Relaxed structures from a DFT study of N2 adsorbed on α-cristobalite SiO2(101) with 2.4 OSiMe3 and 2.4 OH per nm²

They can include metastable forms and reference structures, such as a clean host or a free molecule. Learned potentials proposed many of the starting structures, and made any amorphous part.

A slab (C12H48N2O64Si36), relaxed in r2SCAN+rVV10 with the first 40 atoms held:
162
Lattice="12.8567 0 0 -2.0524 12.6918 0 0 0 29" pbc="T T F"
H 7.08 2.814 5
H 3.353 5.987 5
H -0.375 9.16 5
H 8.755 12.333 5
H 1.73 0.184 5.474
H 10.859 3.357 5.474
H 7.132 6.53 5.474
H 3.405 9.703 5.474
O 5.86 1.102 6.332
O 2.133 4.275 6.332
O 11.262 7.448 6.332
O 7.535 10.621 6.332
Si 6.589 2.542 6.355
Si 2.862 5.715 6.355
Si -0.866 8.888 6.355
Si 8.264 12.061 6.355
Si 2.254 0.294 6.843
O 9.267 0.518 6.773
Si 11.383 3.467 6.843
O 5.539 3.691 6.773
Si 7.656 6.64 6.843
O 1.812 6.864 6.773
Si 3.929 9.813 6.843
O 10.941 10.037 6.773
O 0 2.816 6.898
O 9.129 5.989 6.898
O 5.402 9.162 6.898
O 1.675 12.335 6.898
Si 5.232 0.017 7.345
O 2.383 1.84 7.29
Si 1.505 3.19 7.345
O 11.512 5.013 7.29
Si 10.634 6.363 7.345
O 7.785 8.186 7.29
Si 6.907 9.536 7.345
O 4.058 11.358 7.29
O 7.806 2.577 7.414
O 4.078 5.75 7.414
O 0.351 8.923 7.414
O 9.48 12.096 7.414
Si 9.104 1.721 7.839
Si 5.375 4.891 7.845
Si 1.648 8.07 7.836
O 10.41 2.672 7.866
O 6.682 5.843 7.866
O 2.958 9.015 7.865
Si 10.778 11.234 7.852
O -0.774 12.19 7.865
O 5.285 0.634 8.838
O 10.678 6.996 8.83
O 6.952 10.151 8.843
O 1.502 3.798 8.856
O 8.895 1.126 9.319
O 5.165 4.295 9.329
O 1.423 7.486 9.318
O 10.585 10.628 9.337
O 9.634 5.053 10.229
O 5.904 8.205 10.24
O 2.118 11.397 10.213
Si 4.841 0.173 10.319
O 0.485 1.888 10.32
Si 10.264 6.541 10.321
Si 6.523 9.695 10.331
Si 1.123 3.37 10.373
O 3.644 6.937 10.629
O 11.094 0.586 10.698
O 7.375 3.771 10.684
Si 9.591 1.157 10.773
Si 5.861 4.317 10.787
Si 2.149 7.524 10.755
O -0.104 10.076 10.772
Si -1.611 10.656 10.815
O 3.736 1.198 10.894
O 9.147 7.55 10.906
O 5.401 10.7 10.915
O 0.036 4.37 11.041
O 6.109 0.201 11.317
Si 12.565 0.87 11.314
O 2.436 3.426 11.312
Si 8.858 4.066 11.254
O 11.551 6.596 11.288
Si 5.108 7.22 11.25
O 7.78 9.746 11.337
Si 1.395 10.415 11.283
O 9.652 2.663 11.37
O 5.906 5.823 11.386
O 2.223 9.026 11.361
O -1.531 12.169 11.379
O 8.717 0.22 11.744
O 1.305 6.588 11.747
Si 3.651 2.503 11.845
O 5.02 3.362 11.773
O 10.354 9.742 11.801
Si 5.316 12.026 11.841
Si -0.068 5.748 11.887
Si 9.011 8.845 11.874
O 8.837 4.697 12.749
O 5.026 7.84 12.746
O 12.515 1.427 12.832
O 1.434 11.063 12.771
H 8.437 5.565 12.866
H 4.653 8.72 12.861
H 1.062 11.943 12.893
H 12.017 2.225 13.036
H 0.059 8.59 13.269
O 3.406 2.004 13.353
O 8.737 8.33 13.363
O 5.141 11.601 13.381
O -0.28 5.506 13.466
H 7.692 2.01 13.707
H 11.279 8.316 13.853
H 5.989 1.642 13.98
C -0.527 8.28 14.137
H 4.043 4.945 14.182
H 2.436 6.886 14.229
H 9.875 0.071 14.423
C 6.987 1.564 14.415
H 1.014 3.725 14.377
H 6.34 9.728 14.488
N 10.663 3.044 14.585
H 5.36 3.903 14.714
Si 0.016 6.597 14.705
H 7.271 5.91 14.813
Si 5.392 12.485 14.776
Si 3.228 2.689 14.862
C 4.328 4.194 14.922
Si 8.237 8.181 14.935
H -0.361 9.031 14.914
H 0.862 2.119 15.087
C 1.428 3.052 15.129
H 9.015 5.799 15.072
C 1.829 6.677 15.112
H 5.774 8.163 15.057
C 6.549 8.919 15.188
H 7.014 2.174 15.323
C 8.121 6.365 15.331
C 7.193 12.428 15.252
N 10.029 3.208 15.46
H 7.523 11.432 15.546
H 2.195 5.757 15.566
H 9.695 10.047 15.665
H 3.271 11.656 15.713
H 1.997 7.489 15.826
H 4.306 4.673 15.904
H 3.244 0.482 15.973
C 9.473 9.042 16.032
H 9.428 0.407 16.096
H 4.822 1.259 16.133
C 3.748 1.438 16.134
H 1.269 3.501 16.113
H 10.864 5.997 16.063
H 10.415 8.499 16.101
C 4.306 11.693 16.059
C -0.912 6.007 16.206
H 6.472 9.318 16.202
H 4.628 10.668 16.245
H 7.945 6.234 16.402
H -0.601 4.998 16.483
H 9.068 9.137 17.043
H 4.327 12.232 17.009
H 3.469 1.79 17.131
H -0.696 6.663 17.054

A slab (C12H48N2O64Si36), relaxed in r2SCAN+rVV10 with the first 40 atoms held:
162
Lattice="12.8567 0 0 -2.0524 12.6918 0 0 0 29" pbc="T T F"
H 7.08 2.814 5
H 3.353 5.987 5
H -0.375 9.16 5
H 8.755 12.333 5
H 1.73 0.184 5.474
H 10.859 3.357 5.474
H 7.132 6.53 5.474
H 3.405 9.703 5.474
O 5.86 1.102 6.332
O 2.133 4.275 6.332
O 11.262 7.448 6.332
O 7.535 10.621 6.332
Si 6.589 2.542 6.355
Si 2.862 5.715 6.355
Si -0.866 8.888 6.355
Si 8.264 12.061 6.355
Si 2.254 0.294 6.843
O 9.267 0.518 6.773
Si 11.383 3.467 6.843
O 5.539 3.691 6.773
Si 7.656 6.64 6.843
O 1.812 6.864 6.773
Si 3.929 9.813 6.843
O 10.941 10.037 6.773
O 0 2.816 6.898
O 9.129 5.989 6.898
O 5.402 9.162 6.898
O 1.675 12.335 6.898
Si 5.232 0.017 7.345
O 2.383 1.84 7.29
Si 1.505 3.19 7.345
O 11.512 5.013 7.29
Si 10.634 6.363 7.345
O 7.785 8.186 7.29
Si 6.907 9.536 7.345
O 4.058 11.358 7.29
O 7.806 2.577 7.414
O 4.078 5.75 7.414
O 0.351 8.923 7.414
O 9.48 12.096 7.414
Si 9.103 1.722 7.833
Si 5.377 4.891 7.848
Si 1.648 8.068 7.839
O 10.41 2.671 7.866
O 6.681 5.845 7.866
O 2.957 9.015 7.866
Si 10.778 11.235 7.853
O -0.774 12.19 7.865
O 5.278 0.634 8.836
O 1.526 3.806 8.847
O 10.673 7.004 8.828
O 6.935 10.151 8.847
O 8.875 1.121 9.307
O 5.186 4.296 9.336
O 1.429 7.48 9.322
O 10.59 10.636 9.343
O 9.602 5.076 10.216
O 2.118 11.416 10.249
Si 4.838 0.195 10.324
O 0.486 1.895 10.292
Si 10.245 6.558 10.318
O 5.868 8.234 10.263
Si 6.506 9.717 10.344
Si 1.122 3.379 10.354
O 11.095 0.574 10.635
Si 9.6 1.163 10.743
O 7.375 3.768 10.748
O 3.631 6.927 10.672
Si 5.863 4.328 10.804
Si 2.137 7.524 10.77
O -0.108 10.102 10.8
Si -1.618 10.671 10.826
O 3.734 1.232 10.879
O 9.138 7.574 10.905
O 5.401 10.732 10.947
O 0.02 4.389 10.972
O 6.114 0.246 11.308
Si 12.546 0.888 11.278
O 9.697 2.675 11.316
O 2.409 3.438 11.326
Si 8.88 4.068 11.259
O 11.531 6.606 11.288
Si 5.099 7.229 11.274
O 7.77 9.761 11.344
Si 1.396 10.422 11.309
O 5.917 5.841 11.388
O 2.22 9.03 11.358
O -1.554 12.188 11.396
O 8.73 0.251 11.737
Si 3.635 2.52 11.85
O 4.994 3.396 11.789
O 1.275 6.604 11.766
O 10.346 9.757 11.812
Si 5.317 12.076 11.85
Si -0.087 5.741 11.86
Si 9 8.861 11.883
O 12.434 1.492 12.78
O 8.939 4.668 12.763
O 5.04 7.834 12.78
O 1.45 11.03 12.81
H 12.059 2.372 12.889
H 8.458 5.48 12.949
H 4.648 8.704 12.906
H 1.032 11.877 12.993
O 3.383 2.002 13.35
O -0.313 5.389 13.412
O 8.737 8.354 13.379
O 5.139 11.717 13.405
H -0.025 8.489 13.548
H 7.628 2.166 13.615
H 11.129 8.176 13.893
H 5.95 1.746 13.964
H 3.819 4.967 14.187
H 6.76 6.072 14.186
H 9.88 0.458 14.271
C -0.72 8.096 14.297
H 6.395 9.886 14.267
C 6.967 1.713 14.359
H 0.904 3.601 14.407
N -1.078 11.887 14.51
H 2.194 6.805 14.637
N 10.773 11.48 14.64
H 5.206 4.012 14.707
Si 5.455 12.664 14.748
Si -0.233 6.364 14.768
Si 3.161 2.663 14.864
C 4.159 4.235 14.924
Si 8.025 8.098 14.855
H 0.82 1.957 15.037
H 8.266 5.587 15.008
C 7.464 6.326 14.985
C 9.336 0.01 15.106
C 1.341 2.912 15.131
C 6.543 9.195 15.096
H 7.008 2.346 15.25
H 5.634 8.602 15.199
H -0.654 8.755 15.166
H 7.714 11.718 15.293
C 1.507 6.465 15.417
H 10.472 5.503 15.632
H 1.879 5.52 15.808
H 3.432 11.786 15.843
H 4.114 4.712 15.906
H 6.908 6.223 15.922
H 3.34 0.455 15.959
H 9.525 0.629 15.988
C 11.498 5.548 16.003
H 6.668 9.785 16.004
C 3.764 1.447 16.131
H 4.848 1.356 16.139
H 1.151 3.303 16.134
H 9.582 9.531 16.127
C 4.476 11.91 16.137
H 11.83 4.521 16.173
H 1.542 7.2 16.226
H 10.142 7.857 16.163
C 9.258 8.49 16.192
H 4.862 10.926 16.401
H 11.492 6.062 16.966
H 4.502 12.534 17.034
H 3.449 1.769 17.128
H 8.777 8.351 17.165

A slab (C12H48N2O64Si36), relaxed in r2SCAN+rVV10 with the first 40 atoms held:
162
Lattice="12.8567 0 0 -2.0524 12.6918 0 0 0 29" pbc="T T F"
H 7.08 2.814 5
H 3.353 5.987 5
H -0.375 9.16 5
H 8.755 12.333 5
H 1.73 0.184 5.474
H 10.859 3.357 5.474
H 7.132 6.53 5.474
H 3.405 9.703 5.474
O 5.86 1.102 6.332
O 2.133 4.275 6.332
O 11.262 7.448 6.332
O 7.535 10.621 6.332
Si 6.589 2.542 6.355
Si 2.862 5.715 6.355
Si -0.866 8.888 6.355
Si 8.264 12.061 6.355
Si 2.254 0.294 6.843
O 9.267 0.518 6.773
Si 11.383 3.467 6.843
O 5.539 3.691 6.773
Si 7.656 6.64 6.843
O 1.812 6.864 6.773
Si 3.929 9.813 6.843
O 10.941 10.037 6.773
O 0 2.816 6.898
O 9.129 5.989 6.898
O 5.402 9.162 6.898
O 1.675 12.335 6.898
Si 5.232 0.017 7.345
O 2.383 1.84 7.29
Si 1.505 3.19 7.345
O 11.512 5.013 7.29
Si 10.634 6.363 7.345
O 7.785 8.186 7.29
Si 6.907 9.536 7.345
O 4.058 11.358 7.29
O 7.806 2.577 7.414
O 4.078 5.75 7.414
O 0.351 8.923 7.414
O 9.48 12.096 7.414
Si 9.104 1.723 7.834
Si 5.376 4.891 7.847
Si 1.649 8.068 7.841
O 10.411 2.671 7.866
O 6.681 5.845 7.866
O 2.957 9.016 7.865
Si 10.777 11.235 7.852
O -0.773 12.189 7.866
O 5.288 0.639 8.833
O 1.54 3.805 8.846
O 10.684 6.998 8.83
O 6.92 10.138 8.856
O 8.884 1.125 9.309
O 5.181 4.287 9.331
O 1.438 7.489 9.33
O 10.573 10.642 9.34
O 9.593 5.07 10.202
O 2.138 11.4 10.223
Si 4.845 0.185 10.314
O 0.493 1.881 10.269
Si 1.129 3.364 10.345
Si 10.246 6.547 10.316
O 5.872 8.229 10.304
Si 6.508 9.713 10.363
O 11.1 0.577 10.647
Si 9.606 1.168 10.747
O 7.373 3.749 10.738
O 3.626 6.944 10.711
O -0.108 10.102 10.744
Si 5.862 4.313 10.796
Si 2.127 7.529 10.788
Si -1.617 10.671 10.814
O 3.728 1.21 10.868
O 9.141 7.57 10.892
O 0.023 4.376 10.953
O 5.41 10.729 10.98
O 6.111 0.238 11.308
Si 12.559 0.885 11.274
O 9.699 2.68 11.323
O 2.407 3.417 11.331
Si 8.873 4.066 11.252
O 11.521 6.578 11.301
Si 5.103 7.216 11.307
O 7.787 9.762 11.346
Si 1.381 10.432 11.283
O 5.922 5.824 11.377
O 2.188 9.033 11.394
O -1.546 12.183 11.394
O 8.73 0.256 11.734
Si 3.637 2.498 11.842
O 4.993 3.377 11.779
O 1.263 6.595 11.77
O 10.366 9.745 11.803
Si -0.089 5.714 11.857
Si 9.017 8.856 11.873
Si 5.318 12.084 11.865
O 12.474 1.509 12.769
O 8.92 4.685 12.75
O 5.073 7.772 12.828
O 1.381 11.1 12.762
H 12.113 2.394 12.874
H 8.422 5.491 12.922
H 1.048 11.999 12.858
H 4.501 8.51 13.062
O 3.397 1.96 13.336
O -0.301 5.322 13.402
O 8.777 8.343 13.369
O 5.143 11.786 13.436
H 7.674 2.251 13.513
H 0.036 8.388 13.583
H 11.174 8.123 13.88
H 6.049 1.813 14.035
H 6.276 9.725 14.146
H 3.782 4.906 14.211
H 6.694 6.169 14.189
H 9.984 0.947 14.305
C 7.1 1.806 14.329
C -0.689 8.016 14.314
H 7.947 11.884 14.347
H 0.895 3.471 14.469
N 3.136 9.384 14.555
Si 7.695 0.077 14.697
H 5.192 3.987 14.733
C 9.563 0.077 14.814
Si -0.265 6.265 14.781
H 2.182 6.616 14.768
Si 8.061 8.132 14.849
Si 3.18 2.582 14.867
C 4.137 4.179 14.946
H 0.863 1.801 15.033
H 8.189 5.623 14.993
C 7.413 6.39 14.983
C 6.671 9.338 15.084
H 7.217 2.461 15.197
C 1.357 2.767 15.163
H -0.63 8.675 15.184
N 2.481 9.717 15.363
H 10.394 5.413 15.531
C 1.446 6.301 15.511
H 5.845 8.865 15.62
H 7.015 10.185 15.677
H 3.512 0.337 15.85
H 9.9 0.106 15.854
H 4.073 4.649 15.93
H 1.76 5.339 15.911
C 11.403 5.435 15.945
H 6.866 6.3 15.926
C 3.848 1.35 16.087
H 4.937 1.349 16.113
H 11.719 4.398 16.093
H 9.744 9.473 16.053
H 3.779 12.02 16.146
H 1.163 3.111 16.182
H 10.139 7.758 16.196
C 9.319 8.473 16.177
H 1.472 7.028 16.327
C 4.858 12.12 16.256
H 5.256 11.148 16.545
H 11.366 5.915 16.925
H 7.095 0.123 17.08
H 3.492 1.587 17.093
H 8.824 8.443 17.151

A slab (C12H48O64Si36), relaxed in r2SCAN+rVV10 with the first 40 atoms held:
160
Lattice="12.8567 0 0 -2.0524 12.6918 0 0 0 29" pbc="T T F"
H 7.08 2.814 5
H 3.353 5.987 5
H -0.375 9.16 5
H 8.755 12.333 5
H 1.73 0.184 5.474
H 10.859 3.357 5.474
H 7.132 6.53 5.474
H 3.405 9.703 5.474
O 5.86 1.102 6.332
O 2.133 4.275 6.332
O 11.262 7.448 6.332
O 7.535 10.621 6.332
Si 6.589 2.542 6.355
Si 2.862 5.715 6.355
Si -0.866 8.888 6.355
Si 8.264 12.061 6.355
Si 2.254 0.294 6.843
O 9.267 0.518 6.773
Si 11.383 3.467 6.843
O 5.539 3.691 6.773
Si 7.656 6.64 6.843
O 1.812 6.864 6.773
Si 3.929 9.813 6.843
O 10.941 10.037 6.773
O 0 2.816 6.898
O 9.129 5.989 6.898
O 5.402 9.162 6.898
O 1.675 12.335 6.898
Si 5.232 0.017 7.345
O 2.383 1.84 7.29
Si 1.505 3.19 7.345
O 11.512 5.013 7.29
Si 10.634 6.363 7.345
O 7.785 8.186 7.29
Si 6.907 9.536 7.345
O 4.058 11.358 7.29
O 7.806 2.577 7.414
O 4.078 5.75 7.414
O 0.351 8.923 7.414
O 9.48 12.096 7.414
Si 9.104 1.722 7.835
Si 5.377 4.891 7.847
Si 1.649 8.069 7.839
O 10.41 2.671 7.866
O 6.681 5.845 7.866
O 2.957 9.016 7.865
Si 10.778 11.235 7.854
O -0.774 12.19 7.865
O 5.28 0.635 8.836
O 10.676 7.001 8.828
O 6.938 10.15 8.846
O 1.52 3.801 8.85
O 8.879 1.122 9.309
O 5.18 4.295 9.334
O 1.429 7.486 9.323
O 10.587 10.64 9.344
O 9.602 5.069 10.213
O 2.113 11.41 10.237
Si 4.834 0.188 10.32
O 0.482 1.889 10.299
Si 10.243 6.552 10.315
O 5.869 8.227 10.257
Si 6.504 9.711 10.339
Si 1.118 3.373 10.357
O 11.09 0.575 10.653
O 7.37 3.766 10.737
O 3.628 6.934 10.675
Si 9.594 1.162 10.751
Si 5.859 4.325 10.801
Si 2.133 7.527 10.773
O -0.114 10.097 10.794
Si -1.623 10.67 10.829
O 3.728 1.221 10.879
O 9.132 7.568 10.894
O 5.394 10.726 10.933
O 0.017 4.382 10.982
O 6.105 0.234 11.312
Si 12.545 0.883 11.292
O 9.684 2.673 11.329
O 2.408 3.432 11.326
Si 8.872 4.067 11.258
O 11.525 6.599 11.289
Si 5.099 7.228 11.273
O 7.763 9.756 11.345
Si 1.387 10.425 11.304
O 5.91 5.836 11.388
O 2.208 9.032 11.371
O -1.557 12.183 11.405
O 8.72 0.245 11.737
Si 3.633 2.513 11.847
O 4.993 3.387 11.783
O 1.272 6.599 11.761
O 10.339 9.749 11.808
Si 5.311 12.063 11.845
Si -0.09 5.738 11.864
Si 8.995 8.853 11.874
O 12.443 1.488 12.793
O 8.918 4.678 12.759
O 5.046 7.835 12.777
O 1.43 11.062 12.796
H 12.063 2.365 12.906
H 8.467 5.511 12.924
H 4.662 8.708 12.904
H 1.083 11.95 12.924
O 3.386 1.992 13.347
O -0.311 5.404 13.421
O 8.729 8.333 13.364
H 0.006 8.49 13.446
O 5.134 11.684 13.396
H 7.636 2.125 13.634
H 11.17 8.203 13.847
H 5.95 1.716 13.955
H 3.862 4.957 14.173
C -0.669 8.135 14.229
H 9.869 0.359 14.296
H 6.396 9.874 14.316
C 6.96 1.674 14.366
H 0.922 3.617 14.397
H 6.845 6.051 14.367
H 2.249 6.811 14.546
H 5.236 3.985 14.698
Si -0.184 6.417 14.747
Si 5.43 12.619 14.751
Si 3.172 2.664 14.858
C 4.191 4.223 14.913
Si 8.08 8.127 14.876
H 0.829 1.977 15.038
C 1.355 2.93 15.124
H 8.43 5.626 15.052
C 7.606 6.34 15.099
H -0.577 8.834 15.065
C 6.545 9.148 15.114
C 7.253 12.644 15.14
H 5.66 8.512 15.153
H 6.993 2.302 15.26
C 1.574 6.508 15.35
H 7.662 11.661 15.375
H 10.536 5.62 15.709
H 1.935 5.568 15.762
H 3.378 11.758 15.804
H 4.151 4.705 15.893
H 3.313 0.459 15.966
H 9.489 0.604 15.999
C 11.574 5.66 16.042
H 9.657 9.695 15.952
H 4.84 1.331 16.136
C 3.758 1.444 16.131
H 1.169 3.329 16.125
H 7.14 6.232 16.084
H 1.64 7.267 16.135
H 10.236 8.039 16.135
C 9.344 8.662 16.133
H 6.612 9.695 16.056
C 4.421 11.852 16.113
H 11.895 4.634 16.241
H 4.785 10.852 16.349
H 11.61 6.211 16.985
H 4.451 12.447 17.028
H 3.452 1.777 17.126
H 8.901 8.62 17.131
